Relaxed structures: Fm-3m KCl(100) on F-43m BeS(100)

5 cells of KCl(100) on 8 of BeS(100), with [031] along [001]; the film is strained by −1.4% and −1.4% in the plane and +0.5% along its normal. The learned potential PET-MAD placed the film on the substrate, for up to three pairs of terminations. DFT then relaxed up to 6 Å on each side of the interface, with the rest of the substrate held and the rest of the film rigid, and the same atoms of each slab alone.

The interface (64 Be, 30 Cl, 30 K and 64 S atoms), relaxed in r2SCAN+rVV10:
188
Lattice="6.8798 6.8798 0 -6.8798 6.8798 0 0 0 50.4" pbc="T T F"
Be 0 0.002 7.212
Be -3.44 3.442 7.212
Be 3.44 3.442 7.212
Be 0 6.881 7.212
S -0.003 1.859 7.376
S 0 5.022 7.378
S -3.442 5.299 7.376
S 3.437 5.299 7.376
S -3.44 8.462 7.378
S 3.44 8.462 7.378
S -0.003 8.739 7.376
S 0 11.902 7.378
Be 1.719 1.719 8.629
Be -1.721 5.159 8.629
Be 1.721 5.157 8.63
Be 5.159 5.159 8.629
Be -1.719 8.596 8.63
Be 1.719 8.598 8.629
Be 5.16 8.596 8.63
Be 1.721 12.036 8.63
S -1.726 3.438 9.854
S 1.725 3.439 9.854
S -5.165 6.878 9.854
S -1.714 6.878 9.854
S 1.714 6.878 9.854
S 5.165 6.878 9.854
S -1.726 10.318 9.854
S 1.725 10.318 9.854
Be 0 0 11.072
Be -3.44 3.44 11.072
Be 0 3.44 11.063
Be 3.439 3.44 11.072
Be -3.439 6.88 11.063
Be 0 6.88 11.072
Be 3.44 6.88 11.063
Be 0 10.32 11.063
S 0 1.72 12.267
S -3.44 5.16 12.267
S 0 5.16 12.267
S 3.44 5.16 12.267
S -3.44 8.6 12.267
S 0 8.6 12.267
S 3.44 8.6 12.267
S 0 12.04 12.267
Be -1.72 1.72 13.483
Be 1.72 1.72 13.483
Be -5.16 5.16 13.483
Be -1.72 5.16 13.483
Be 1.72 5.16 13.483
Be 5.16 5.16 13.483
Be -1.72 8.6 13.483
Be 1.72 8.6 13.483
S -1.72 3.44 14.699
S 1.72 3.44 14.699
S -5.16 6.88 14.699
S -1.72 6.88 14.699
S 1.72 6.88 14.699
S 5.16 6.88 14.699
S -1.72 10.32 14.699
S 1.72 10.32 14.699
Be 0 0 15.915
Be -3.44 3.44 15.915
Be 0 3.44 15.915
Be 3.44 3.44 15.915
Be -3.44 6.88 15.915
Be 0 6.88 15.915
Be 3.44 6.88 15.915
Be 0 10.32 15.915
S 0 1.72 17.132
S -3.44 5.16 17.132
S 0 5.16 17.132
S 3.44 5.16 17.132
S -3.44 8.6 17.132
S 0 8.6 17.132
S 3.44 8.6 17.132
S 0 12.04 17.132
Be -1.72 1.72 18.348
Be 1.72 1.72 18.348
Be -5.16 5.16 18.348
Be -1.72 5.16 18.348
Be 1.72 5.16 18.348
Be 5.16 5.16 18.348
Be -1.72 8.6 18.348
Be 1.72 8.6 18.348
S -1.72 3.44 19.564
S 1.72 3.44 19.564
S -5.16 6.88 19.564
S -1.72 6.88 19.564
S 1.72 6.88 19.564
S 5.16 6.88 19.564
S -1.72 10.32 19.564
S 1.72 10.32 19.564
Be 0.001 10.322 20.75
Be 0.005 0.037 20.776
Be 0.001 3.441 20.79
Be -3.433 3.479 20.775
Be -0.007 6.84 20.775
Be -3.44 6.879 20.79
Be 3.439 6.878 20.75
Be -3.445 10.283 20.776
S 0.02 1.722 21.98
S -3.415 5.164 21.984
S -0.025 5.156 21.984
S 3.415 5.191 22.018
S -3.46 8.598 21.98
S -0.019 8.627 21.991
S 3.46 8.573 21.99
S 0.026 12.008 22.017
Be 1.721 8.599 23.241
Be -1.641 1.742 23.253
Be 1.72 1.72 23.256
Be 1.594 5.147 23.292
Be -5.034 5.173 23.294
Be -1.72 5.16 23.266
Be -1.799 8.578 23.253
Be -1.718 12.04 23.268
Be 3.447 6.862 23.64
Be -0.006 10.334 23.638
S 1.681 6.898 24.429
S 5.225 6.886 24.428
S -1.784 10.314 24.427
S 1.76 10.3 24.429
S -1.799 3.437 24.461
S 1.732 3.432 24.473
S -5.171 6.889 24.475
S -1.64 6.883 24.461
Be -0.043 3.092 25.296
Be -3.395 7.232 25.296
Cl -0.148 2.437 27.189
Cl -3.286 7.899 27.185
K 3.646 7.881 27.172
K -0.195 9.34 27.172
K 2.531 3.999 27.495
K -1.713 5.17 27.5
K -5.963 6.341 27.502
Cl 5.165 5.168 27.77
Cl 0.921 6.536 27.809
Cl 2.532 10.687 27.806
Cl 2.399 3.741 30.641
Cl -5.822 6.591 30.644
Cl 3.831 7.926 30.641
Cl -0.372 9.286 30.644
K -0.356 2.425 30.68
Cl -1.711 5.166 30.663
K -3.066 7.907 30.679
K 2.389 10.644 30.749
K -1.712 12.046 30.738
K 1.07 6.568 30.75
Cl -0.333 2.413 33.813
K 2.419 3.789 33.813
K -1.709 5.165 33.813
K -5.837 6.541 33.813
Cl 1.043 6.541 33.813
Cl -3.085 7.917 33.813
K 3.795 7.917 33.813
K -0.333 9.293 33.813
Cl 2.419 10.669 33.813
Cl -1.709 12.045 33.813
K -0.333 2.413 36.95
Cl 2.419 3.789 36.95
Cl -1.709 5.165 36.95
Cl -5.837 6.541 36.95
K 1.043 6.541 36.95
K -3.085 7.917 36.95
Cl 3.795 7.917 36.95
Cl -0.333 9.293 36.95
K 2.419 10.669 36.95
K -1.709 12.045 36.95
Cl -0.328 2.42 40.083
K 2.426 3.796 40.082
K -1.702 5.172 40.082
K -5.83 6.548 40.082
Cl 1.048 6.548 40.083
Cl -3.08 7.924 40.083
K 3.802 7.924 40.082
K -0.326 9.3 40.082
Cl 2.423 10.675 40.083
Cl -1.704 12.051 40.083
K -0.333 2.419 43.186
Cl 2.418 3.796 43.211
Cl -1.71 5.172 43.211
K 5.17 5.171 43.186
Cl -5.838 6.548 43.211
K 1.042 6.547 43.186
K -3.085 7.923 43.186
Cl 3.794 7.924 43.211
Cl -0.334 9.3 43.211
K 2.418 10.675 43.186

The strained slab of Fm-3m KCl(100) alone (30 Cl and 30 K atoms), relaxed in r2SCAN+rVV10:
60
Lattice="6.8798 6.8798 0 -6.8798 6.8798 0 0 0 28.8" pbc="T T F"
Cl -0.324 2.421 6.576
K 2.424 3.795 6.605
K -1.703 5.17 6.601
K -5.831 6.546 6.605
Cl 1.045 6.546 6.576
Cl -3.084 7.922 6.576
K 3.8 7.921 6.596
K -0.326 9.299 6.596
Cl 2.427 10.676 6.575
Cl -1.704 12.051 6.571
K -0.329 2.411 9.696
Cl 2.424 3.789 9.706
Cl -1.704 5.164 9.704
Cl -5.833 6.538 9.705
K 1.048 6.541 9.704
K -3.077 7.915 9.696
Cl 3.799 7.915 9.701
Cl -0.328 9.292 9.701
K 2.425 10.665 9.702
K -1.703 12.042 9.7
Cl -0.326 2.408 12.831
K 2.426 3.784 12.831
K -1.702 5.16 12.831
K -5.83 6.536 12.831
Cl 1.05 6.536 12.831
Cl -3.078 7.912 12.831
K 3.802 7.912 12.831
K -0.326 9.288 12.831
Cl 2.426 10.664 12.831
Cl -1.702 12.04 12.831
K -0.326 2.408 15.968
Cl 2.426 3.784 15.968
Cl -1.702 5.16 15.968
Cl -5.83 6.536 15.968
K 1.05 6.536 15.968
K -3.078 7.912 15.968
Cl 3.802 7.912 15.968
Cl -0.326 9.288 15.968
K 2.426 10.664 15.968
K -1.702 12.04 15.968
Cl -0.321 2.415 19.102
K 2.433 3.791 19.101
K -1.695 5.167 19.101
K -5.823 6.543 19.101
Cl 1.055 6.543 19.102
Cl -3.073 7.919 19.102
K 3.809 7.919 19.101
K -0.319 9.295 19.101
Cl 2.43 10.671 19.102
Cl -1.697 12.046 19.102
K -0.326 2.414 22.204
Cl 2.425 3.792 22.229
Cl -1.703 5.167 22.229
Cl -5.831 6.543 22.229
K 1.049 6.542 22.204
K -3.078 7.918 22.204
Cl 3.801 7.919 22.229
Cl -0.327 9.295 22.229
K 2.425 10.67 22.204
K -1.702 12.046 22.204

The interface (64 Be, 30 Cl, 30 K and 64 S atoms), relaxed in r2SCAN+rVV10:
188
Lattice="6.8798 6.8798 0 -6.8798 6.8798 0 0 0 51.84" pbc="T T F"
S -0.003 5.164 6.72
S -3.443 8.604 6.72
S 3.437 8.604 6.72
S -0.003 12.043 6.72
Be -1.294 5.158 8.144
Be 1.286 5.158 8.146
Be -4.734 8.598 8.144
Be -2.154 8.598 8.146
Be 2.146 8.598 8.144
Be 4.726 8.598 8.146
Be -1.294 12.038 8.144
Be 1.286 12.038 8.146
S -1.725 3.438 9.238
S 1.719 3.438 9.237
S -5.164 6.878 9.238
S -1.72 6.878 9.237
S 1.715 6.878 9.238
S 5.159 6.878 9.237
S -1.725 10.318 9.238
S 1.719 10.318 9.237
Be -0.003 0.022 10.464
Be -0.002 3.416 10.459
Be -3.442 3.462 10.464
Be 3.437 3.462 10.464
Be -3.442 6.855 10.459
Be -0.003 6.902 10.464
Be 3.438 6.855 10.459
Be -0.002 10.295 10.459
S 0 1.721 11.679
S -3.44 5.16 11.679
S 0 5.157 11.656
S 3.44 5.161 11.679
S -3.44 8.597 11.656
S 0 8.6 11.679
S 3.44 8.597 11.656
S 0 12.036 11.656
Be -1.72 1.72 12.877
Be 1.72 1.72 12.877
Be -5.16 5.16 12.877
Be -1.72 5.16 12.877
Be 1.72 5.16 12.877
Be 5.16 5.16 12.877
Be -1.72 8.6 12.877
Be 1.72 8.6 12.877
S -1.72 3.44 14.093
S 1.72 3.44 14.093
S -5.16 6.88 14.093
S -1.72 6.88 14.093
S 1.72 6.88 14.093
S 5.16 6.88 14.093
S -1.72 10.32 14.093
S 1.72 10.32 14.093
Be 0 0 15.309
Be -3.44 3.44 15.309
Be 0 3.44 15.309
Be 3.44 3.44 15.309
Be -3.44 6.88 15.309
Be 0 6.88 15.309
Be 3.44 6.88 15.309
Be 0 10.32 15.309
S 0 1.72 16.525
S -3.44 5.16 16.525
S 0 5.16 16.525
S 3.44 5.16 16.525
S -3.44 8.6 16.525
S 0 8.6 16.525
S 3.44 8.6 16.525
S 0 12.04 16.525
Be -1.72 1.72 17.741
Be 1.72 1.72 17.741
Be -5.16 5.16 17.741
Be -1.72 5.16 17.741
Be 1.72 5.16 17.741
Be 5.16 5.16 17.741
Be -1.72 8.6 17.741
Be 1.72 8.6 17.741
S -1.72 3.44 18.957
S 1.72 3.44 18.957
S -5.16 6.88 18.957
S -1.72 6.88 18.957
S 1.72 6.88 18.957
S 5.16 6.88 18.957
S -1.72 10.32 18.957
S 1.72 10.32 18.957
Be 0 0 20.174
Be -3.44 3.44 20.174
Be 0 3.44 20.174
Be 3.44 3.44 20.174
Be -3.44 6.88 20.174
Be 0 6.88 20.174
Be 3.44 6.88 20.174
Be 0 10.32 20.174
S -0.003 1.718 21.394
S -3.442 5.159 21.394
S -0.001 5.16 21.376
S 3.438 5.16 21.394
S -3.44 8.6 21.375
S 0.006 8.601 21.394
S 3.437 8.6 21.38
S 0.002 12.039 21.379
Be -1.699 5.159 22.592
Be 1.695 5.16 22.596
Be -5.138 8.596 22.591
Be -1.738 8.602 22.587
Be 1.744 8.603 22.606
Be 5.133 8.597 22.598
Be -1.697 12.04 22.593
Be 1.699 12.039 22.601
S -1.726 3.44 23.823
S 1.717 3.434 23.815
S -5.157 6.88 23.827
S -1.718 6.884 23.811
S 1.716 6.879 23.832
S 5.154 6.874 23.826
S -1.716 10.319 23.815
S 1.723 10.325 23.844
Be -0.003 0.417 24.932
Be -0.006 3.009 24.924
Be 3.442 3.85 24.918
Be 3.435 6.442 24.94
Be -3.428 6.481 24.936
Be -0.009 7.296 24.941
Be -3.432 3.863 24.959
Be -0.005 9.917 24.953
S 0.005 1.717 26.34
S 3.419 5.135 26.341
S -0.055 8.6 26.348
S -3.375 5.183 26.351
Cl -0.257 11.476 29.328
Cl -3.019 3.167 29.444
K 5.251 7.332 29.445
K -0.279 4.569 29.503
K -4.39 5.943 29.492
Cl -1.661 7.324 29.477
K 1.094 8.712 29.503
K -3.005 10.11 29.47
Cl 1.149 1.837 29.576
Cl 2.46 5.981 29.561
K 1.119 1.827 32.627
K -3.017 3.187 32.581
Cl -0.275 4.576 32.605
Cl -4.395 5.938 32.599
K 2.481 5.958 32.62
K -1.65 7.328 32.589
Cl 5.244 7.324 32.581
Cl 1.099 8.716 32.604
Cl -3.006 10.089 32.591
K -0.267 11.464 32.551
Cl 1.109 1.824 35.723
Cl -3.018 3.2 35.723
K -0.266 4.576 35.723
K -4.394 5.952 35.723
Cl 2.485 5.952 35.723
Cl -1.642 7.328 35.723
K 5.237 7.328 35.723
K 1.109 8.704 35.723
K -3.018 10.08 35.723
Cl -0.266 11.456 35.723
K 1.109 1.824 38.86
K -3.018 3.2 38.86
Cl -0.266 4.576 38.86
Cl -4.394 5.952 38.86
K 2.485 5.952 38.86
K -1.642 7.328 38.86
Cl 5.237 7.328 38.86
Cl 1.109 8.704 38.86
Cl -3.018 10.08 38.86
K -0.266 11.456 38.86
Cl 1.114 1.831 41.993
Cl -3.014 3.207 41.993
K -0.259 4.583 41.992
K -4.387 5.959 41.992
Cl 2.49 5.959 41.993
Cl -1.638 7.335 41.993
K 5.244 7.335 41.992
K 1.117 8.711 41.992
K -3.011 10.087 41.992
Cl -0.262 11.463 41.993
K 1.109 1.831 45.096
K -3.019 3.207 45.096
Cl -0.267 4.584 45.121
Cl -4.395 5.96 45.121
K 2.485 5.958 45.096
K -1.643 7.334 45.096
Cl 5.237 7.336 45.121
Cl 1.109 8.711 45.121
Cl -3.019 10.088 45.121
K -0.267 11.462 45.096
